Relaxed structures from a DFT study of SiMe3(OMe) adsorbed on bare RuAl(110)

They can include metastable forms and reference structures, such as a clean host or a free molecule. Learned potentials proposed many of the starting structures, and made any amorphous part.

A slab (Al32C4H12ORu32Si), relaxed in r2SCAN+rVV10 with the first 32 atoms held:
82
Lattice="11.9071 0 0 -5.9535 8.4196 0 0 0 27" pbc="T T F"
Al 1.488 0 5
Al 4.465 0 5
Al 7.442 0 5
Al 10.419 0 5
Ru 0 2.105 5
Ru 2.977 2.105 5
Ru 5.954 2.105 5
Ru 8.93 2.105 5
Al -1.488 4.21 5
Al 1.488 4.21 5
Al 4.465 4.21 5
Al 7.442 4.21 5
Ru -2.977 6.315 5
Ru 0 6.315 5
Ru 2.977 6.315 5
Ru 5.954 6.315 5
Ru 0 0 7.105
Ru 2.977 0 7.105
Ru 5.954 0 7.105
Ru 8.93 0 7.105
Al -1.488 2.105 7.105
Al 1.488 2.105 7.105
Al 4.465 2.105 7.105
Al 7.442 2.105 7.105
Ru -2.977 4.21 7.105
Ru 0 4.21 7.105
Ru 2.977 4.21 7.105
Ru 5.954 4.21 7.105
Al -4.465 6.315 7.105
Al -1.488 6.315 7.105
Al 1.488 6.315 7.105
Al 4.465 6.315 7.105
Al 4.464 0.003 9.182
Al 7.443 0 9.185
Ru -0.003 2.11 9.188
Ru 2.974 2.114 9.185
Ru 5.957 2.112 9.189
Ru 8.933 2.108 9.191
Al -1.491 4.21 9.193
Al 1.506 4.21 9.212
Al 4.457 4.21 9.233
Al 7.438 4.21 9.207
Ru -2.974 6.311 9.191
Ru -0.003 6.309 9.189
Ru 2.977 6.305 9.187
Ru 5.956 6.307 9.193
Al -4.465 8.418 9.186
Al 4.466 8.417 9.185
Al 4.455 2.106 11.24
Ru 5.945 0.004 11.277
Ru 8.935 0.009 11.282
Al -1.482 2.104 11.293
Al 1.489 2.081 11.251
Al 7.443 2.102 11.28
Ru -2.967 4.207 11.291
Ru 0.004 4.207 11.281
Ru 5.957 4.209 11.342
Al -4.458 6.313 11.28
Al -1.485 6.311 11.292
Al 1.488 6.343 11.252
Al 4.452 6.318 11.255
Ru -2.972 8.412 11.285
Ru 5.952 8.414 11.285
Ru 2.95 4.211 11.4
H 5.916 3.616 13.342
H 0.699 4.047 13.484
O 2.747 4.198 13.728
H 5.649 5.322 13.918
C 5.61 4.268 14.195
C 1.422 4.373 14.25
H 4.069 1.377 14.261
H 1.247 5.425 14.481
Si 3.943 3.779 14.853
H 6.385 4.098 14.949
H 1.264 3.759 15.141
C 3.832 1.95 15.163
H 2.829 1.655 15.483
H 4.534 1.647 15.945
H 3.564 5.83 16.185
C 3.628 4.762 16.408
H 2.715 4.469 16.93
H 4.461 4.621 17.101

A slab (Al32C4H12ORu32Si), relaxed in r2SCAN+rVV10 with the first 32 atoms held:
82
Lattice="11.9071 0 0 -5.9535 8.4196 0 0 0 27" pbc="T T F"
Al 1.488 0 5
Al 4.465 0 5
Al 7.442 0 5
Al 10.419 0 5
Ru 0 2.105 5
Ru 2.977 2.105 5
Ru 5.954 2.105 5
Ru 8.93 2.105 5
Al -1.488 4.21 5
Al 1.488 4.21 5
Al 4.465 4.21 5
Al 7.442 4.21 5
Ru -2.977 6.315 5
Ru 0 6.315 5
Ru 2.977 6.315 5
Ru 5.954 6.315 5
Ru 0 0 7.105
Ru 2.977 0 7.105
Ru 5.954 0 7.105
Ru 8.93 0 7.105
Al -1.488 2.105 7.105
Al 1.488 2.105 7.105
Al 4.465 2.105 7.105
Al 7.442 2.105 7.105
Ru -2.977 4.21 7.105
Ru 0 4.21 7.105
Ru 2.977 4.21 7.105
Ru 5.954 4.21 7.105
Al -4.465 6.315 7.105
Al -1.488 6.315 7.105
Al 1.488 6.315 7.105
Al 4.465 6.315 7.105
Al 1.489 0.003 9.184
Al 4.464 0 9.186
Al 10.419 0.002 9.187
Ru -0.001 2.113 9.193
Ru 2.977 2.115 9.187
Ru 5.956 2.111 9.19
Ru 8.929 2.108 9.191
Al -1.485 4.21 9.206
Al 1.5 4.21 9.231
Al 4.448 4.21 9.213
Al 7.444 4.209 9.195
Ru -2.979 6.312 9.192
Ru -0.004 6.308 9.189
Ru 2.979 6.308 9.183
Ru 5.957 6.31 9.187
Al 1.489 8.418 9.182
Al 1.499 6.313 11.24
Al 4.466 6.341 11.243
Ru 0.006 0.005 11.285
Ru 8.927 0.008 11.284
Al 1.503 2.106 11.255
Al 4.462 2.075 11.255
Al 7.44 2.107 11.293
Al 10.415 2.106 11.281
Ru -0.002 4.213 11.333
Ru 5.947 4.203 11.284
Ru 8.923 4.211 11.292
Al -1.488 6.316 11.285
Al 7.435 6.31 11.291
Ru -2.985 8.408 11.282
Ru 0.008 8.415 11.277
Ru 3.005 4.215 11.402
H 0.005 4.654 13.376
H 5.256 3.919 13.473
O 3.237 4.245 13.743
H 0.406 3.002 14.009
H 1.709 7.063 14.112
C 0.386 4.066 14.246
C 4.585 4.375 14.22
H 4.858 5.426 14.341
Si 2.027 4.701 14.842
H -0.375 4.219 15.018
C 2.023 6.551 15.027
H 4.713 3.835 15.161
H 3.01 6.935 15.296
H 1.328 6.842 15.821
H 2.6 2.817 16.355
C 2.416 3.888 16.477
H 3.28 4.327 16.979
H 1.56 4 17.147

A slab (Al32C4H12ORu32Si), relaxed in r2SCAN+rVV10 with the first 32 atoms held:
82
Lattice="11.9071 0 0 -5.9535 8.4196 0 0 0 27" pbc="T T F"
Al 1.488 0 5
Al 4.465 0 5
Al 7.442 0 5
Al 10.419 0 5
Ru 0 2.105 5
Ru 2.977 2.105 5
Ru 5.954 2.105 5
Ru 8.93 2.105 5
Al -1.488 4.21 5
Al 1.488 4.21 5
Al 4.465 4.21 5
Al 7.442 4.21 5
Ru -2.977 6.315 5
Ru 0 6.315 5
Ru 2.977 6.315 5
Ru 5.954 6.315 5
Ru 0 0 7.105
Ru 2.977 0 7.105
Ru 5.954 0 7.105
Ru 8.93 0 7.105
Al -1.488 2.105 7.105
Al 1.488 2.105 7.105
Al 4.465 2.105 7.105
Al 7.442 2.105 7.105
Ru -2.977 4.21 7.105
Ru 0 4.21 7.105
Ru 2.977 4.21 7.105
Ru 5.954 4.21 7.105
Al -4.465 6.315 7.105
Al -1.488 6.315 7.105
Al 1.488 6.315 7.105
Al 4.465 6.315 7.105
Al 4.461 0.003 9.188
Al 10.413 0.002 9.209
Ru 0.003 2.102 9.185
Ru 2.975 2.108 9.183
Ru 5.955 2.103 9.188
Ru 8.93 2.106 9.186
Al -1.483 4.21 9.187
Al 1.48 4.215 9.182
Al 4.472 4.209 9.187
Al 7.438 4.214 9.189
Ru -2.972 6.314 9.185
Ru -0.003 6.321 9.188
Ru 2.989 6.313 9.213
Ru 5.939 6.321 9.215
Al -4.463 8.417 9.189
Al 1.498 8.417 9.195
Ru 0.023 0.013 11.298
Ru 8.921 0.003 11.325
Al -1.487 2.106 11.262
Al 1.49 2.113 11.272
Al 4.455 2.094 11.274
Al 7.448 2.105 11.274
Ru -2.962 4.214 11.275
Ru -0.003 4.215 11.291
Ru 2.963 4.199 11.259
Ru 5.95 4.174 11.295
Al -4.456 6.303 11.258
Al -1.489 6.318 11.29
Al 1.478 6.314 11.273
Ru -2.977 8.415 11.287
Ru -0.011 8.417 11.273
Al 4.47 6.315 11.411
H 5.405 4.248 13.318
H 8.951 0.454 13.36
H 0.175 0.427 13.495
O 4.615 6.112 13.723
C 5.469 5.03 14.108
H 6.505 5.352 14.234
H 2.07 7.667 14.313
C 2.935 8.33 14.332
C 0.063 0.079 14.543
Si 4.504 7.443 14.76
H -4.97 7.969 14.798
H 5.099 4.559 15.021
H 8.689 0.709 15.054
H 0.013 0.988 15.15
C 4.408 6.798 16.508
H 3.585 6.09 16.628
H 5.33 6.308 16.825
H 4.23 7.63 17.194

A slab (Al32C4H12ORu32Si), relaxed in r2SCAN+rVV10 with the first 32 atoms held:
82
Lattice="11.9071 0 0 -5.9535 8.4196 0 0 0 27" pbc="T T F"
Al 1.488 0 5
Al 4.465 0 5
Al 7.442 0 5
Al 10.419 0 5
Ru 0 2.105 5
Ru 2.977 2.105 5
Ru 5.954 2.105 5
Ru 8.93 2.105 5
Al -1.488 4.21 5
Al 1.488 4.21 5
Al 4.465 4.21 5
Al 7.442 4.21 5
Ru -2.977 6.315 5
Ru 0 6.315 5
Ru 2.977 6.315 5
Ru 5.954 6.315 5
Ru 0 0 7.105
Ru 2.977 0 7.105
Ru 5.954 0 7.105
Ru 8.93 0 7.105
Al -1.488 2.105 7.105
Al 1.488 2.105 7.105
Al 4.465 2.105 7.105
Al 7.442 2.105 7.105
Ru -2.977 4.21 7.105
Ru 0 4.21 7.105
Ru 2.977 4.21 7.105
Ru 5.954 4.21 7.105
Al -4.465 6.315 7.105
Al -1.488 6.315 7.105
Al 1.488 6.315 7.105
Al 4.465 6.315 7.105
Al 1.484 0.003 9.188
Al 7.434 0.003 9.208
Ru -0.002 2.109 9.182
Ru 2.978 2.104 9.188
Ru 5.953 2.107 9.186
Ru 8.933 2.101 9.185
Al -1.498 4.215 9.181
Al 1.497 4.209 9.187
Al 4.46 4.215 9.193
Al 7.448 4.21 9.187
Ru -2.98 6.321 9.187
Ru 0.012 6.313 9.215
Ru 2.962 6.322 9.216
Ru 5.959 6.314 9.184
Al -1.479 8.418 9.195
Al 4.469 8.416 9.187
Ru 2.965 0 11.272
Ru 5.945 0.006 11.326
Ru 8.955 0.013 11.293
Al -1.487 2.113 11.274
Al 1.476 2.093 11.272
Al 4.471 2.108 11.273
Al 7.446 2.105 11.261
Ru -2.979 4.216 11.292
Ru -0.015 4.198 11.253
Ru 2.973 4.175 11.303
Ru 5.974 4.214 11.276
Al -4.465 6.32 11.289
Al -1.5 6.316 11.272
Al 4.476 6.302 11.254
Ru 5.952 8.416 11.288
Al 1.491 6.317 11.416
H 6.015 0.474 13.341
H 3.169 4.731 13.286
H 9.132 0.395 13.558
O 1.64 6.105 13.67
C 2.365 4.93 14.041
H 1.69 4.081 14.112
H -0.91 7.68 14.25
C -0.033 8.327 14.299
C 8.996 0.026 14.594
Si 1.512 7.408 14.746
H 3.947 7.886 14.848
H 5.719 0.696 15.032
H 2.899 5.072 14.984
H 8.954 0.916 15.229
H 0.536 5.973 16.518
C 1.332 6.72 16.471
H 2.248 6.268 16.857
H 1.062 7.531 17.152

A slab (Al32C4H12ORu32Si), relaxed in r2SCAN+rVV10 with the first 32 atoms held:
82
Lattice="11.9071 0 0 -5.9535 8.4196 0 0 0 27" pbc="T T F"
Al 1.488 0 5
Al 4.465 0 5
Al 7.442 0 5
Al 10.419 0 5
Ru 0 2.105 5
Ru 2.977 2.105 5
Ru 5.954 2.105 5
Ru 8.93 2.105 5
Al -1.488 4.21 5
Al 1.488 4.21 5
Al 4.465 4.21 5
Al 7.442 4.21 5
Ru -2.977 6.315 5
Ru 0 6.315 5
Ru 2.977 6.315 5
Ru 5.954 6.315 5
Ru 0 0 7.105
Ru 2.977 0 7.105
Ru 5.954 0 7.105
Ru 8.93 0 7.105
Al -1.488 2.105 7.105
Al 1.488 2.105 7.105
Al 4.465 2.105 7.105
Al 7.442 2.105 7.105
Ru -2.977 4.21 7.105
Ru 0 4.21 7.105
Ru 2.977 4.21 7.105
Ru 5.954 4.21 7.105
Al -4.465 6.315 7.105
Al -1.488 6.315 7.105
Al 1.488 6.315 7.105
Al 4.465 6.315 7.105
Al 1.477 0 9.245
Al 4.462 -0.001 9.216
Al 7.45 0 9.201
Al 10.425 0 9.222
Ru 0 2.096 9.195
Ru 2.968 2.087 9.2
Ru 5.959 2.099 9.187
Ru 8.932 2.1 9.182
Al -1.489 4.219 9.182
Al 1.493 4.211 9.178
Al 4.462 4.2 9.183
Al 7.443 4.209 9.175
Ru -2.985 6.331 9.194
Ru 0.007 6.321 9.188
Ru 2.979 6.322 9.186
Ru 5.95 6.324 9.194
Al -1.487 2.174 11.243
Al 1.448 2.083 11.276
Al 4.477 2.094 11.269
Al 7.479 2.073 11.291
Ru -2.996 4.236 11.262
Ru 0.022 4.233 11.27
Ru 2.963 4.188 11.27
Ru 5.973 4.179 11.27
Al -1.479 6.319 11.263
Al 1.524 6.343 11.295
Al 4.473 6.25 11.251
Al 7.398 6.337 11.262
Ru 0.026 8.418 11.268
Ru -2.968 8.413 11.375
Ru 3.056 8.415 11.363
Ru 11.85 0.002 11.626
H 9.134 0.062 13.16
C 10.326 0.093 13.234
O 2.909 0.064 13.501
Si -4.756 8.314 13.69
H 10.439 1.01 13.811
H 4.495 7.674 13.923
H 4.861 0.077 14.099
H 7.602 5.894 14.18
H -1.944 6.958 14.382
C -2.04 8.048 14.408
H 0.78 2.249 14.475
H 5.998 6.34 14.734
C 7.029 6.694 14.66
C 0.859 1.266 14.944
H -2.29 8.373 15.421
H -0.057 1.081 15.507
H 1.682 1.301 15.665
H -4.494 6.823 15.677

A slab (Al32C4H12ORu32Si), relaxed in r2SCAN+rVV10 with the first 32 atoms held:
82
Lattice="11.9071 0 0 -5.9535 8.4196 0 0 0 27" pbc="T T F"
Al 1.488 0 5
Al 4.465 0 5
Al 7.442 0 5
Al 10.419 0 5
Ru 0 2.105 5
Ru 2.977 2.105 5
Ru 5.954 2.105 5
Ru 8.93 2.105 5
Al -1.488 4.21 5
Al 1.488 4.21 5
Al 4.465 4.21 5
Al 7.442 4.21 5
Ru -2.977 6.315 5
Ru 0 6.315 5
Ru 2.977 6.315 5
Ru 5.954 6.315 5
Ru 0 0 7.105
Ru 2.977 0 7.105
Ru 5.954 0 7.105
Ru 8.93 0 7.105
Al -1.488 2.105 7.105
Al 1.488 2.105 7.105
Al 4.465 2.105 7.105
Al 7.442 2.105 7.105
Ru -2.977 4.21 7.105
Ru 0 4.21 7.105
Ru 2.977 4.21 7.105
Ru 5.954 4.21 7.105
Al -4.465 6.315 7.105
Al -1.488 6.315 7.105
Al 1.488 6.315 7.105
Al 4.465 6.315 7.105
Al 1.49 0.001 9.19
Al 4.462 0.005 9.191
Al 7.451 0.012 9.174
Al 10.41 0.011 9.175
Ru 0.003 2.109 9.183
Ru 2.979 2.111 9.201
Ru 5.954 2.105 9.181
Ru 8.924 2.122 9.187
Al -1.488 4.214 9.227
Al 1.47 4.216 9.184
Al 4.479 4.212 9.181
Al 7.446 4.22 9.195
Ru -2.976 6.317 9.2
Ru 0.001 6.322 9.203
Ru 2.976 6.313 9.219
Ru 5.953 6.319 9.196
Al 10.41 2.076 11.224
Ru 2.965 4.061 11.229
Ru 2.974 0.012 11.292
Ru 8.915 0.038 11.259
Al 1.424 2.059 11.295
Al 4.517 2.064 11.288
Al 7.463 2.121 11.267
Ru 5.964 4.208 11.28
Al -4.465 6.316 11.299
Al -1.489 6.343 11.276
Al 1.523 6.25 11.316
Al 4.434 6.25 11.318
Ru 0.038 8.398 11.273
Ru 5.925 8.376 11.265
Ru -2.965 4.216 11.38
Ru -0.011 4.208 11.377
O 2.987 6.553 12.605
C -1.494 4.842 12.996
H -2.364 4.254 13.394
H -0.59 4.275 13.36
H -1.498 5.793 13.54
Si 3.014 6.64 14.301
H 5.197 7.799 14.335
H 0.9 7.918 14.318
H 9.821 0.535 14.434
H 2.918 4.182 14.482
H 4.586 4.752 14.551
H 0.604 6.204 14.649
C 1.282 7.038 14.848
C 4.213 7.977 14.78
C 3.567 4.965 14.888
H 1.246 7.25 15.919
H 4.336 8.021 15.866
H 3.547 4.891 15.979

A slab (Al32C4H12ORu32Si), relaxed in r2SCAN+rVV10 with the first 32 atoms held:
82
Lattice="11.9071 0 0 -5.9535 8.4196 0 0 0 27" pbc="T T F"
Al 1.488 0 5
Al 4.465 0 5
Al 7.442 0 5
Al 10.419 0 5
Ru 0 2.105 5
Ru 2.977 2.105 5
Ru 5.954 2.105 5
Ru 8.93 2.105 5
Al -1.488 4.21 5
Al 1.488 4.21 5
Al 4.465 4.21 5
Al 7.442 4.21 5
Ru -2.977 6.315 5
Ru 0 6.315 5
Ru 2.977 6.315 5
Ru 5.954 6.315 5
Ru 0 0 7.105
Ru 2.977 0 7.105
Ru 5.954 0 7.105
Ru 8.93 0 7.105
Al -1.488 2.105 7.105
Al 1.488 2.105 7.105
Al 4.465 2.105 7.105
Al 7.442 2.105 7.105
Ru -2.977 4.21 7.105
Ru 0 4.21 7.105
Ru 2.977 4.21 7.105
Ru 5.954 4.21 7.105
Al -4.465 6.315 7.105
Al -1.488 6.315 7.105
Al 1.488 6.315 7.105
Al 4.465 6.315 7.105
Ru -0.002 2.102 9.183
Ru 2.983 2.088 9.187
Ru 5.954 2.105 9.181
Ru 8.929 2.099 9.201
Al -1.49 4.21 9.19
Al 1.498 4.199 9.176
Al 4.457 4.198 9.175
Al 7.445 4.205 9.191
Ru -2.977 6.312 9.2
Ru 0.001 6.311 9.197
Ru 2.977 6.317 9.219
Ru 5.953 6.307 9.202
Al -4.465 8.416 9.227
Al -1.492 8.41 9.195
Al 1.474 8.418 9.182
Al 4.484 8.414 9.184
Ru 8.943 0.151 11.229
Al 1.497 2.135 11.225
Ru 5.942 0.002 11.28
Al 4.443 2.089 11.265
Al 7.39 2.146 11.289
Al -1.422 2.153 11.295
Ru 2.991 4.173 11.259
Ru 5.916 4.231 11.274
Ru 8.933 4.198 11.292
Ru 0.03 4.256 11.266
Al -1.489 6.314 11.299
Al 7.443 6.287 11.275
Al 1.522 6.381 11.321
Al 4.432 6.38 11.313
Ru 0.012 0.003 11.377
Ru -2.989 8.413 11.38
O 2.976 6.076 12.605
C -4.459 7.787 12.996
H -5.37 8.346 13.359
H -3.596 8.379 13.398
H -4.45 6.834 13.538
H 4.902 4.454 14.298
Si 2.974 5.997 14.302
H 1.838 3.809 14.444
H 0.663 5.125 14.391
H 9.342 0.002 14.479
H 5.43 6.121 14.569
H 1.662 8.072 14.561
C 1.629 4.819 14.806
C 4.656 5.39 14.812
C 2.647 7.729 14.891
H 1.53 4.78 15.895
H 4.7 5.204 15.889
H 2.685 7.802 15.981

A slab (Al32C4H12ORu32Si), relaxed in rev-vdW-DF2 with the first 32 atoms held:
82
Lattice="11.9714 0 0 -5.9857 8.465 0 0 0 27.1458" pbc="T T F"
Al 1.496 0 5.027
Al 4.489 0 5.027
Al 7.482 0 5.027
Al 10.475 0 5.027
Ru 0 2.116 5.027
Ru 2.993 2.116 5.027
Ru 5.986 2.116 5.027
Ru 8.978 2.116 5.027
Al -1.496 4.233 5.027
Al 1.496 4.233 5.027
Al 4.489 4.233 5.027
Al 7.482 4.233 5.027
Ru -2.993 6.349 5.027
Ru 0 6.349 5.027
Ru 2.993 6.349 5.027
Ru 5.986 6.349 5.027
Ru 0 0 7.143
Ru 2.993 0 7.143
Ru 5.986 0 7.143
Ru 8.978 0 7.143
Al -1.496 2.116 7.143
Al 1.496 2.116 7.143
Al 4.489 2.116 7.143
Al 7.482 2.116 7.143
Ru -2.993 4.233 7.143
Ru 0 4.233 7.143
Ru 2.993 4.233 7.143
Ru 5.986 4.233 7.143
Al -4.489 6.349 7.143
Al -1.496 6.349 7.143
Al 1.496 6.349 7.143
Al 4.489 6.349 7.143
Al 1.496 0 9.23
Al 4.49 0.003 9.226
Al 7.482 0 9.229
Al 10.476 -0.001 9.228
Ru -0.002 2.123 9.237
Ru 2.991 2.125 9.235
Ru 5.989 2.125 9.238
Ru 8.98 2.119 9.241
Al -1.5 4.233 9.234
Al 7.479 4.234 9.244
Ru -2.991 6.347 9.239
Ru -0.003 6.343 9.238
Ru 2.994 6.341 9.236
Ru 5.987 6.342 9.24
Al 1.518 4.233 9.257
Al 4.476 4.233 9.273
Ru 5.978 0.003 11.323
Ru 8.984 0.009 11.325
Al 1.497 2.094 11.332
Al 4.481 2.115 11.324
Ru -2.986 4.231 11.333
Ru 0 4.23 11.322
Al 1.497 6.376 11.332
Al 4.479 6.352 11.338
Ru -2.989 8.457 11.326
Ru 5.982 8.461 11.329
Al -1.493 2.116 11.374
Al 7.482 2.112 11.365
Ru 2.971 4.233 11.448
Ru 5.993 4.229 11.365
Al -1.493 6.347 11.374
Al -4.486 6.35 11.362
H 5.944 3.821 13.437
H 0.694 4.141 13.513
O 2.748 4.229 13.813
H 5.639 5.465 14.158
H 4.16 1.416 14.296
C 1.41 4.381 14.328
C 5.616 4.384 14.352
H 1.242 5.419 14.654
Si 3.947 3.811 14.96
H 6.389 4.158 15.107
C 3.888 1.961 15.215
H 1.219 3.683 15.16
H 2.883 1.625 15.513
H 4.593 1.659 16.006
H 3.479 5.817 16.362
C 3.566 4.735 16.548
H 2.643 4.397 17.039
H 4.393 4.587 17.26

A slab (Al32C4H12ORu32Si), relaxed in vdW-DF2 with the first 32 atoms held:
82
Lattice="12.2309 0 0 -6.1155 8.6486 0 0 0 27.7344" pbc="T T F"
Al 1.528 0 5.136
Al 4.586 0 5.136
Al 7.644 0 5.136
Al 10.702 0 5.136
Ru 0 2.162 5.136
Ru 3.058 2.162 5.136
Ru 6.116 2.162 5.136
Ru 9.173 2.162 5.136
Al -1.529 4.324 5.136
Al 1.529 4.324 5.136
Al 4.586 4.324 5.136
Al 7.644 4.324 5.136
Ru -3.058 6.487 5.136
Ru 0 6.487 5.136
Ru 3.058 6.487 5.136
Ru 6.116 6.487 5.136
Ru 0 0 7.298
Ru 3.058 0 7.298
Ru 6.116 0 7.298
Ru 9.173 0 7.298
Al -1.528 2.162 7.298
Al 1.529 2.162 7.298
Al 4.586 2.162 7.298
Al 7.644 2.162 7.298
Ru -3.058 4.324 7.298
Ru 0 4.324 7.298
Ru 3.058 4.324 7.298
Ru 6.116 4.324 7.298
Al -4.586 6.487 7.298
Al -1.528 6.487 7.298
Al 1.529 6.487 7.298
Al 4.586 6.487 7.298
Al 1.526 0 9.429
Al 4.59 0.001 9.428
Al 7.643 0 9.43
Al 10.704 0 9.429
Ru -0.002 2.167 9.434
Ru 3.058 2.166 9.434
Ru 6.119 2.17 9.435
Ru 9.174 2.163 9.437
Al -1.533 4.325 9.431
Al 7.646 4.325 9.435
Ru -3.056 6.486 9.436
Ru -0.001 6.481 9.437
Ru 3.057 6.481 9.437
Ru 6.116 6.481 9.436
Al 1.55 4.324 9.454
Al 4.57 4.325 9.46
Ru 6.114 0 11.578
Ru 9.178 0.007 11.576
Ru 12.228 -0.001 11.582
Al 1.529 2.148 11.578
Al -1.527 2.163 11.613
Al 4.584 2.155 11.576
Al 7.647 2.158 11.611
Ru -3.054 4.325 11.583
Ru -0.005 4.329 11.568
Ru 6.125 4.32 11.586
Al -4.585 6.49 11.604
Al -1.529 6.489 11.616
Al 1.533 6.501 11.592
Al 4.581 6.491 11.586
Ru -3.057 8.643 11.575
Ru 3.052 4.32 11.67
H 5.97 4.313 14.002
H 0.811 4.481 14.095
O 2.839 4.284 14.476
H 4.58 1.575 14.718
C 1.452 4.105 14.895
H 5.563 5.776 14.92
C 5.662 4.69 14.991
H 1.227 3.046 15.056
Si 4.074 3.876 15.582
C 4.253 1.999 15.671
H 6.481 4.467 15.683
H 1.25 4.671 15.807
H 3.309 1.516 15.94
H 4.993 1.722 16.429
H 3.409 5.629 17.247
C 3.625 4.558 17.289
H 2.761 4.055 17.73
H 4.468 4.418 17.973

A slab (Al32C4H12ORu32Si), relaxed in rev-vdW-DF2 with the first 32 atoms held:
82
Lattice="11.9714 0 0 -5.9857 8.465 0 0 0 27.1458" pbc="T T F"
Al 1.496 0 5.027
Al 4.489 0 5.027
Al 7.482 0 5.027
Al 10.475 0 5.027
Ru 0 2.116 5.027
Ru 2.993 2.116 5.027
Ru 5.986 2.116 5.027
Ru 8.978 2.116 5.027
Al -1.496 4.233 5.027
Al 1.496 4.233 5.027
Al 4.489 4.233 5.027
Al 7.482 4.233 5.027
Ru -2.993 6.349 5.027
Ru 0 6.349 5.027
Ru 2.993 6.349 5.027
Ru 5.986 6.349 5.027
Ru 0 0 7.143
Ru 2.993 0 7.143
Ru 5.986 0 7.143
Ru 8.978 0 7.143
Al -1.496 2.116 7.143
Al 1.496 2.116 7.143
Al 4.489 2.116 7.143
Al 7.482 2.116 7.143
Ru -2.993 4.233 7.143
Ru 0 4.233 7.143
Ru 2.993 4.233 7.143
Ru 5.986 4.233 7.143
Al -4.489 6.349 7.143
Al -1.496 6.349 7.143
Al 1.496 6.349 7.143
Al 4.489 6.349 7.143
Ru -0.004 2.111 9.231
Ru 3 2.1 9.236
Ru 5.988 2.112 9.231
Al -1.503 4.225 9.233
Al 1.509 4.219 9.214
Al 4.481 4.218 9.212
Al 7.488 4.221 9.236
Ru -2.993 6.344 9.248
Ru -0.002 6.337 9.249
Al 1.472 8.45 9.216
Al 4.523 8.448 9.221
Al -1.504 8.453 9.243
Ru 8.976 2.094 9.256
Ru 2.994 6.349 9.278
Ru 5.987 6.337 9.251
Al -4.488 8.461 9.273
Ru 8.993 0.188 11.248
Ru 5.981 0 11.326
Al 4.473 2.095 11.348
Al 1.501 2.152 11.299
Ru 3.013 4.188 11.298
Ru 8.983 4.224 11.334
Ru 0.038 4.299 11.301
Ru 5.936 4.266 11.312
Al 7.483 6.317 11.349
Ru 0.009 0.011 11.426
Ru 2.972 0 11.427
Al -1.411 2.187 11.39
Al 7.411 2.178 11.39
Al -1.506 6.355 11.391
Al 1.546 6.432 11.416
Al 4.448 6.433 11.405
O 2.999 6.062 12.706
C -4.488 7.846 13.059
H -5.404 8.415 13.418
H -3.617 8.444 13.46
H -4.483 6.892 13.614
H 5.025 4.491 14.349
Si 3.003 5.936 14.415
H 1.974 3.677 14.529
H 0.724 4.94 14.468
H 5.462 6.178 14.731
H 1.592 7.955 14.733
H 3.315 8.384 14.662
C 1.706 4.68 14.896
C 4.719 5.387 14.916
C 2.598 7.644 15.055
H 1.599 4.631 15.992
H 4.754 5.138 15.989
H 2.635 7.681 16.155

A slab (Al32C4H12ORu32Si), relaxed in vdW-DF2 with the first 32 atoms held:
82
Lattice="12.2309 0 0 -6.1155 8.6486 0 0 0 27.7344" pbc="T T F"
Al 1.528 0 5.136
Al 4.586 0 5.136
Al 7.644 0 5.136
Al 10.702 0 5.136
Ru 0 2.162 5.136
Ru 3.058 2.162 5.136
Ru 6.116 2.162 5.136
Ru 9.173 2.162 5.136
Al -1.529 4.324 5.136
Al 1.529 4.324 5.136
Al 4.586 4.324 5.136
Al 7.644 4.324 5.136
Ru -3.058 6.487 5.136
Ru 0 6.487 5.136
Ru 3.058 6.487 5.136
Ru 6.116 6.487 5.136
Ru 0 0 7.298
Ru 3.058 0 7.298
Ru 6.116 0 7.298
Ru 9.173 0 7.298
Al -1.528 2.162 7.298
Al 1.529 2.162 7.298
Al 4.586 2.162 7.298
Al 7.644 2.162 7.298
Ru -3.058 4.324 7.298
Ru 0 4.324 7.298
Ru 3.058 4.324 7.298
Ru 6.116 4.324 7.298
Al -4.586 6.487 7.298
Al -1.528 6.487 7.298
Al 1.529 6.487 7.298
Al 4.586 6.487 7.298
Ru 3.066 2.14 9.432
Ru -0.005 2.157 9.427
Ru 6.121 2.158 9.425
Al -1.537 4.319 9.432
Al 1.545 4.308 9.41
Al 4.576 4.308 9.403
Al 7.654 4.313 9.435
Ru -3.06 6.484 9.447
Ru -0.002 6.473 9.444
Al -1.54 8.636 9.448
Al 1.497 8.627 9.404
Al 4.632 8.625 9.414
Ru 9.171 2.139 9.453
Ru 3.058 6.488 9.495
Ru 6.119 6.473 9.453
Al -4.587 8.644 9.477
Ru 9.187 0.245 11.473
Al 1.526 2.193 11.539
Ru 3.088 4.239 11.543
Ru 0.053 4.411 11.546
Al 4.581 2.114 11.583
Al 7.544 2.248 11.644
Al -1.416 2.259 11.642
Ru 9.178 4.312 11.586
Ru 6.049 4.371 11.554
Al -1.543 6.494 11.629
Al 7.648 6.451 11.598
Ru 0.009 8.635 11.573
Ru -0.001 0.012 11.67
Ru 3.027 0.001 11.678
Al 1.609 6.581 11.689
Al 4.519 6.591 11.667
O 3.072 6.275 13.015
C -4.574 7.928 13.46
H -5.481 8.465 13.808
H -3.714 8.492 13.865
H -4.573 6.951 13.951
Si 3.07 6.194 14.737
H 5.043 4.658 14.809
H 1.939 3.974 14.91
H 0.746 5.276 14.89
H 1.731 8.281 15.047
H 3.459 8.645 15.004
H 5.55 6.334 15.069
C 1.729 4.984 15.272
C 4.77 5.601 15.294
C 2.715 7.932 15.374
H 1.667 4.947 16.365
H 4.776 5.435 16.376
H 2.736 7.958 16.468
